Relaxed surfaces of LaIn3S6 (P21/m)

Miller indices refer to the conventional cell with roughly a = 11.1 Å, b = 4.0 Å, c = 11.4 Å, beta = 112.8°. A slab's termination, or an adsorbate's site, needn't be the most stable one. Unless it was free, the lattice is the bulk crystal's, which may come from another functional.

A (10-1) slab (12 In, 4 La and 24 S atoms), relaxed in r2SCAN:
40
Lattice="3.9212 0 0 0 12.3575 0 0 0 35.6068" pbc="T T F"
S 2.941 5.451 8.165
In 0.98 6.749 8.944
S 0.98 9.038 9.628
S 0.98 2.54 9.833
In 2.941 4.046 10.421
S 0.98 5.934 11.403
La 2.941 8.312 11.669
S 2.941 12.135 11.895
In 0.98 1.387 12.115
S 2.941 3.239 12.86
S 0.98 9.644 13.34
S 2.941 6.849 14.287
In 2.941 11.42 14.362
La 0.98 4.779 14.469
S 0.98 0.676 14.905
In 0.98 8.447 15.62
S 2.941 3.495 16.339
S 2.941 9.898 16.374
S 0.98 6.392 17.168
In 0.98 1.815 17.267
In 2.941 5.227 18.34
S 2.941 0.65 18.439
S 0.98 9.501 19.233
S 0.98 3.547 19.267
In 2.941 10.953 19.987
S 2.941 6.366 20.702
La 2.941 2.263 21.138
In 0.98 7.98 21.245
S 0.98 0.194 21.32
S 2.941 9.756 22.266
S 0.98 3.803 22.747
In 2.941 5.655 23.491
S 0.98 7.265 23.712
La 0.98 11.088 23.938
S 2.941 1.108 24.204
In 0.98 2.996 25.186
S 2.941 4.502 25.774
S 2.941 10.362 25.978
In 2.941 0.294 26.663
S 0.98 1.592 27.442
